Relaxed surfaces of Ru2TeS3 (R3)

Miller indices refer to the conventional cell with roughly a = 8.2 Å, c = 20.2 Å. A slab's termination, or an adsorbate's site, needn't be the most stable one. Unless it was free, the lattice is the bulk crystal's, which may come from another functional.

A (01-12) slab (16 Ru, 24 S and 8 Te atoms), relaxed in r2SCAN+rVV10 with the first 24 atoms held:
48
Lattice="8.2669 0 0 0 8.2601 0 0 0 24.6249" pbc="T T F"
S 1.048 2.029 10.146
Te 6.201 3.032 10.201
S 5.298 6.204 10.238
S 2.067 7.174 10.157
Ru 4.173 8.193 10.749
Ru 0.072 4.207 10.894
Ru 0 8.231 10.857
Ru 4.133 4.277 10.982
S 2.062 5.295 11.521
S 6.21 1.02 11.572
Te 3.029 2.068 11.562
S 7.199 6.174 11.57
S 0 3.176 13.126
Te 4.133 7.265 13.097
S 1.009 8.231 13.053
S 5.041 4.13 13.167
Ru 1.99 6.087 13.724
Ru 6.137 2.148 13.802
Ru 6.237 6.048 13.78
Ru 2.057 2.075 13.905
S 0 4.958 14.388
Te 7.304 0.001 14.482
S 4.133 1.053 14.547
S 3.134 4.106 14.491
Te 8.261 3.174 7.114
S 5.213 4.108 7.286
S 4.101 7.208 7.424
S 0.858 8.227 7.43
Ru 6.101 2 7.957
Ru 1.963 1.904 8.083
Ru 1.965 6.375 8.107
Ru 6.11 6.206 8.171
S 4.094 0.853 8.521
Te 3.144 4.137 8.578
S 7.219 8.255 8.626
S 8.232 5.197 8.677
S 6.2 3.089 15.984
S 5.18 6.215 16.03
S 1.123 2.096 16.091
Te 2.034 7.174 16.141
Ru 0.027 4.121 16.492
Ru 4.036 4.121 16.518
Ru 4.211 0.221 16.599
Ru 8.181 0.204 16.776
S 6.215 1.294 17.268
S 3.147 2.117 17.257
S 2.064 5.021 17.33
Te 7.128 6.183 17.569

A (01-12) slab (16 Ru, 24 S and 8 Te atoms), relaxed in r2SCAN+rVV10 with the first 24 atoms held:
48
Lattice="8.2669 0 0 0 8.2601 0 0 0 24.6648" pbc="T T F"
S 5.142 4.108 10.117
S 0.907 0.007 10.231
Te 0 3.142 10.161
S 4.133 7.313 10.19
Ru 2.104 1.924 10.844
Ru 6.123 1.964 10.788
Ru 2.004 6.284 10.867
Ru 6.191 6.212 10.969
S 4.133 0.835 11.452
Te 3.171 4.138 11.546
S 0 5.19 11.612
S 7.268 8.243 11.555
S 1.048 2.029 13.053
Te 6.201 3.032 13.108
S 5.298 6.204 13.146
S 2.067 7.174 13.065
Ru 4.173 8.193 13.657
Ru 0.072 4.207 13.801
Ru 0 8.231 13.764
Ru 4.133 4.277 13.889
S 2.062 5.295 14.428
S 6.21 1.02 14.479
Te 3.029 2.068 14.469
S 7.199 6.174 14.477
Te 2.079 7.194 7.132
S 5.108 6.193 7.316
S 1.227 2.079 7.375
S 6.221 3.063 7.358
Ru 0.109 4.008 7.902
Ru 0.09 0.166 8.14
Ru 4.25 4.085 8.084
Ru 4.228 8.224 8.11
S 6.243 1.135 8.571
S 3.112 2.022 8.633
S 2.111 5.158 8.572
Te 7.195 6.197 8.556
S 0.006 3.106 16.019
S 1.014 8.198 16.026
S 5.091 4.083 16.055
Te 4.152 7.237 16.086
Ru 6.154 2.03 16.524
Ru 1.985 5.972 16.534
Ru 6.357 5.992 16.563
Ru 2.072 2.055 16.694
S 8.245 4.933 17.205
S 2.999 4.092 17.289
S 4.119 1.102 17.365
Te 7.34 8.223 17.527

A (0001) slab (16 Ru, 24 S and 8 Te atoms), relaxed in r2SCAN+rVV10 with the first 18 atoms held:
48
Lattice="8.2669 0 0 -4.1334 7.1593 0 0 0 27.053" pbc="T T F"
S 4.133 2.386 11.202
Ru 4.173 0.066 11.739
Ru 2.104 3.513 11.739
Ru 6.123 3.581 11.739
Ru 0 0 11.833
Te 0 4.773 12.339
S 6.21 0.023 13.101
S 1.048 1.77 13.101
S 5.142 5.367 13.101
Te 3.029 0.637 13.952
Te 6.201 2.304 13.952
Te 3.171 4.218 13.952
S 0 4.773 14.848
Ru 0.072 2.418 15.311
Ru -2.076 5.888 15.311
Ru 2.004 6.013 15.311
Ru 4.133 2.386 15.42
S 0 0 15.759
Te -1.866 3.415 7.254
Te 2.109 3.836 7.254
Te -0.243 7.067 7.254
S 0 0 8.084
Ru 6.125 1.059 8.581
Ru 1.988 1.326 8.581
Ru 0 4.773 8.588
Ru 4.287 4.774 8.581
S 4.133 2.386 9.09
S 0.83 2.908 9.799
S -2.03 4.986 9.799
S 1.199 6.424 9.799
S -1.025 1.804 10.552
S 3.084 5.369 10.552
S -2.059 7.145 10.552
S 5.114 0.571 16.605
S 2.071 2.445 16.605
S 5.216 4.143 16.605
S -1.115 3.059 17.283
S 2.042 4.664 17.283
S -0.926 6.596 17.283
S 0 0 17.841
Ru 1.969 1.079 18.446
Ru 6.348 1.166 18.446
Ru 4.083 4.915 18.446
Ru 0 4.773 18.549
Te 4.133 2.386 19.328
S 0.357 2.53 19.438
S -2.121 5.585 19.438
S 1.764 6.204 19.438

A (11-20) slab (24 Ru, 36 S and 12 Te atoms), relaxed in r2SCAN+rVV10 with the first 28 atoms held:
72
Lattice="8.2601 0 0 -0.0135 11.6864 0 0 0 27.0773" pbc="T T F"
S 4.13 8.137 11.343
S 4.108 2.18 11.445
S 6.152 10.959 11.484
S 6.204 5.209 11.6
Ru 1.964 2.851 12.426
Ru 2.148 8.773 12.44
S 1.172 0.648 12.498
Ru 6.212 3.032 12.494
Te 3.032 5.171 12.504
S 1.02 6.542 12.513
Ru 6.048 8.75 12.54
S 3.037 10.971 12.503
Te 6.205 0.689 13.465
S 6.174 6.54 13.502
S 8.243 3.618 13.57
Te 0.001 9.452 13.607
Ru 0.154 0.109 14.57
Te 3.142 2.224 14.57
S 5.19 3.674 14.57
Ru 8.231 5.827 14.57
Ru 4.207 5.864 14.642
S 3.176 8.096 14.57
S 4.958 9.358 14.57
Ru 4.056 11.563 14.609
S 0.007 2.294 15.477
S 2.029 5.116 15.618
S 8.231 8.023 15.578
S 2.067 11.052 15.734
S 0.029 2.377 7.499
S 0.052 8.742 7.459
Te 7.179 11.152 8.188
Ru 6.245 8.651 8.342
S 5.389 6.482 8.397
S 5.17 0.853 8.458
Ru 6.403 2.867 8.542
S 7.151 5.174 8.464
Ru 1.952 9.133 8.568
Ru 1.845 2.551 8.655
Te 2.078 6.517 8.958
S 2.021 0.424 9.358
Te 4.094 3.674 9.402
S 4.159 9.486 9.422
Ru 4.15 0.002 10.441
Ru 8.237 5.691 10.449
Ru 4.255 5.993 10.414
S 7.294 2.235 10.524
S 0.895 3.461 10.476
Te 7.277 8.019 10.464
S 1.026 9.498 10.534
Ru 0.021 11.636 10.541
S 5.177 0.688 16.55
Ru 6.287 2.908 16.551
S 7.168 5.099 16.587
S 5.229 6.446 16.626
Ru 6.061 8.633 16.643
Ru 2.044 8.91 16.636
Te 7.156 10.954 16.588
Ru 1.947 2.919 16.668
S 2.054 0.745 17.602
Te 2.051 6.548 17.67
S 4.087 9.465 17.723
Te 4.155 3.4 18.073
Ru 4.226 11.651 18.447
S 7.364 2.326 18.595
S 0.84 3.534 18.62
Ru 8.086 5.581 18.583
Ru 4.356 5.942 18.591
Ru 8.187 0.052 18.667
S 1.009 9.631 18.676
Te 7.225 8.162 18.943
S 6.131 11.483 19.545
S 6.2 5.558 19.694

A (10-14) slab (24 Ru, 36 S and 12 Te atoms), relaxed in r2SCAN+rVV10 with the first 28 atoms held:
72
Lattice="8.2669 0 0 0 11.6864 0 0 0 27.144" pbc="T T F"
S 2.062 6.495 11.34
S 0 3.678 11.449
S 2.077 0.702 11.486
S 0 9.362 11.674
Ru 0.072 5.869 12.429
Ru 4.133 5.957 12.359
S 5.142 2.185 12.533
Te 3.171 3.614 12.501
S 5.041 8.142 12.503
S 3.134 9.466 12.526
Ru 4.133 11.675 12.535
Ru 0.04 11.568 12.574
Te 0 2.23 13.499
S 0 8.102 13.458
Te 6.201 5.177 13.605
S 6.2 10.977 13.593
Ru 6.137 8.78 14.485
S 3.066 0.704 14.591
S 1.048 5.123 14.608
Te 3.029 6.539 14.567
Ru 2.057 8.882 14.558
S 1.164 11.059 14.564
Ru 2.104 2.914 14.715
Ru 6.123 2.858 14.676
S 6.195 0.656 15.47
S 6.21 6.55 15.616
S 4.133 9.526 15.579
S 4.133 3.524 15.804
S 5.93 0.431 7.452
S 6.196 5.89 7.593
Te 7.223 9.289 8.169
Ru 8.02 0.137 8.254
S 0.775 2.289 8.355
S 7.327 3.554 8.469
S 0.973 7.898 8.495
Ru 4.316 5.439 8.609
Ru 8.148 5.855 8.638
Ru 4.187 0.59 8.73
Te 4.123 8.069 9.004
S 4.195 2.754 9.32
Te 1.994 10.946 9.325
S 2.039 5.103 9.477
Ru 2 2.907 10.344
Te 7.143 0.699 10.481
Ru 6.219 3.096 10.51
S 5.31 5.257 10.536
S 7.175 6.602 10.516
Ru 1.994 8.654 10.498
Ru 6.2 8.744 10.522
S 5.095 11.058 10.514
Ru 0.004 0.162 16.53
Ru 4.235 0.011 16.552
S 0.945 2.292 16.575
S 7.284 3.641 16.584
S 1.021 8.095 16.634
Te 7.297 9.507 16.6
Ru 4.14 5.693 16.722
Ru 8.266 5.841 16.663
S 4.201 2.231 17.569
S 2.051 5.108 17.731
Te 4.07 8.037 17.709
Te 2.087 11.286 18.049
Ru 1.949 2.927 18.428
Ru 6.348 3.1 18.505
Ru 1.826 8.777 18.637
S 5.203 10.888 18.64
S 5.355 5.155 18.657
S 7.076 6.449 18.657
Ru 6.299 8.783 18.754
Te 7.221 0.6 18.896
S 0.062 3.212 19.511
S 8.244 9.002 19.768
